Relaxed crystal structures

PrTi2Al20 (Fd-3m), relaxed in r2SCAN:
{"group": "Fd-3m", "origin": 2, "cell": {"a": 14.631}, "sites": [["Pr", "8a", 0.125, 0.125, 0.125], ["Ti", "16d", 0.5, 0.5, 0.5], ["Al", "16c", 0, 0, 0], ["Al", "48f", 0.487, 0.125, 0.125], ["Al", "96g", 0.059, 0.059, 0.3262]]}

V2GaAl20 (Fd-3m), relaxed in r2SCAN:
{"group": "Fd-3m", "origin": 2, "cell": {"a": 14.366}, "sites": [["Ga", "8a", 0.125, 0.125, 0.125], ["V", "16d", 0.5, 0.5, 0.5], ["Al", "16c", 0, 0, 0], ["Al", "48f", 0.4854, 0.125, 0.125], ["Al", "96g", 0.0594, 0.0594, 0.3239]]}

BaNb2Al20 (Fd-3m), relaxed in r2SCAN:
{"group": "Fd-3m", "origin": 2, "cell": {"a": 14.818}, "sites": [["Ba", "8a", 0.125, 0.125, 0.125], ["Nb", "16d", 0.5, 0.5, 0.5], ["Al", "16c", 0, 0, 0], ["Al", "48f", 0.4852, 0.125, 0.125], ["Al", "96g", 0.0588, 0.0588, 0.3255]]}

PrNb2Al20 (Fd-3m), relaxed in r2SCAN:
{"group": "Fd-3m", "origin": 2, "cell": {"a": 14.705}, "sites": [["Pr", "8a", 0.125, 0.125, 0.125], ["Nb", "16d", 0.5, 0.5, 0.5], ["Al", "16c", 0, 0, 0], ["Al", "48f", 0.4849, 0.125, 0.125], ["Al", "96g", 0.0592, 0.0592, 0.3244]]}

BaHf2Al20 (Fd-3m), relaxed in r2SCAN:
{"group": "Fd-3m", "origin": 2, "cell": {"a": 14.989}, "sites": [["Ba", "8a", 0.125, 0.125, 0.125], ["Hf", "16d", 0.5, 0.5, 0.5], ["Al", "16c", 0, 0, 0], ["Al", "48f", 0.4858, 0.125, 0.125], ["Al", "96g", 0.0591, 0.0591, 0.3255]]}

Li2MgAl20 (I4/mmm), relaxed in r2SCAN:
{"group": "I4/mmm", "cell": {"a": 2.83, "c": 93.703}, "sites": [["Mg", "2a", 0, 0, 0], ["Li", "4e", 0, 0, 0.474], ["Al", "4e", 0, 0, 0.0478], ["Al", "4e", 0, 0, 0.431], ["Al", "4e", 0, 0, 0.0903], ["Al", "4e", 0, 0, 0.3884], ["Al", "4e", 0, 0, 0.133], ["Al", "4e", 0, 0, 0.3458], ["Al", "4e", 0, 0, 0.1755], ["Al", "4e", 0, 0, 0.3032], ["Al", "4e", 0, 0, 0.2181], ["Al", "4e", 0, 0, 0.2606]]}

Li2MgAl20 (I4mm), relaxed in r2SCAN:
{"group": "I4mm", "cell": {"a": 2.838, "c": 93.044}, "sites": [["Li", "2a", 0, 0, 0], ["Li", "2a", 0, 0, 0.3441], ["Mg", "2a", 0, 0, 0.3899], ["Al", "2a", 0, 0, 0.044], ["Al", "2a", 0, 0, 0.0867], ["Al", "2a", 0, 0, 0.1294], ["Al", "2a", 0, 0, 0.1721], ["Al", "2a", 0, 0, 0.2148], ["Al", "2a", 0, 0, 0.2575], ["Al", "2a", 0, 0, 0.3002], ["Al", "2a", 0, 0, 0.4349], ["Al", "2a", 0, 0, 0.4774], ["Al", "2a", 0, 0, 0.5226], ["Al", "2a", 0, 0, 0.5653], ["Al", "2a", 0, 0, 0.6081], ["Al", "2a", 0, 0, 0.6507], ["Al", "2a", 0, 0, 0.6935], ["Al", "2a", 0, 0, 0.7361], ["Al", "2a", 0, 0, 0.7789], ["Al", "2a", 0, 0, 0.8216], ["Al", "2a", 0, 0, 0.8664], ["Al", "2a", 0, 0, 0.9137], ["Al", "2a", 0, 0, 0.9562]]}

Li2MgAl20 (Cmmm), relaxed in r2SCAN:
{"group": "Cmmm", "cell": {"a": 4.015, "b": 92.132, "c": 4.025}, "sites": [["Al", "2b", 0.5, 0, 0], ["Al", "2d", 0, 0, 0.5], ["Li", "4i", 0, 0.0214, 0], ["Al", "4j", 0, 0.4784, 0.5], ["Al", "4j", 0, 0.0431, 0.5], ["Al", "4i", 0, 0.4569, 0], ["Mg", "4i", 0, 0.0658, 0], ["Al", "4j", 0, 0.4341, 0.5], ["Al", "4j", 0, 0.0885, 0.5], ["Al", "4i", 0, 0.4115, 0], ["Li", "4i", 0, 0.1098, 0], ["Al", "4j", 0, 0.3899, 0.5], ["Al", "4j", 0, 0.1316, 0.5], ["Al", "4i", 0, 0.3684, 0], ["Al", "4i", 0, 0.1531, 0], ["Al", "4j", 0, 0.3467, 0.5], ["Al", "4j", 0, 0.1747, 0.5], ["Al", "4i", 0, 0.3253, 0], ["Al", "4i", 0, 0.1962, 0], ["Al", "4j", 0, 0.3038, 0.5], ["Al", "4j", 0, 0.2177, 0.5], ["Al", "4i", 0, 0.2823, 0], ["Al", "4i", 0, 0.2392, 0], ["Al", "4j", 0, 0.2608, 0.5]]}
